Relaxed point defects in Hf5GaSn3 (P63/mcm)

Each is one defect in a periodic cell, named by the atoms that it adds and removes. Nearby atoms may have rearranged, and its site needn't be the most stable one. Unless it was free, the lattice is the bulk crystal's, which may come from another functional.

One interstitial O atom (Ga2Hf10OSn6), relaxed in r2SCAN with the lattice free:
19
Lattice="0 0 -5.8407 -4.3514 -7.4383 0 -4.4548 7.4983 0" pbc="T T T"
Ga -4.353 -7.395 -5.832
Sn -2.705 -4.536 -4.41
Sn -7.061 -2.811 -4.41
Hf -1.204 -1.94 -4.41
Sn -3.479 0.035 -4.41
Hf -6.468 0.086 -4.41
Hf -1.234 2.025 -4.41
Ga -4.353 -7.395 -2.989
Hf -4.409 -2.481 -2.961
Hf -4.509 2.526 -2.956
Sn -5.79 -4.646 -1.49
Sn -1.816 -2.857 -1.49
Hf -7.628 -1.845 -1.49
Sn -5.257 -0.003 -1.49
Hf -2.294 0.003 -1.49
Hf -7.415 1.911 -1.49
O -3.507 3.575 -1.49
Hf -4.409 -2.481 -0.019
Hf -4.509 2.526 -0.024
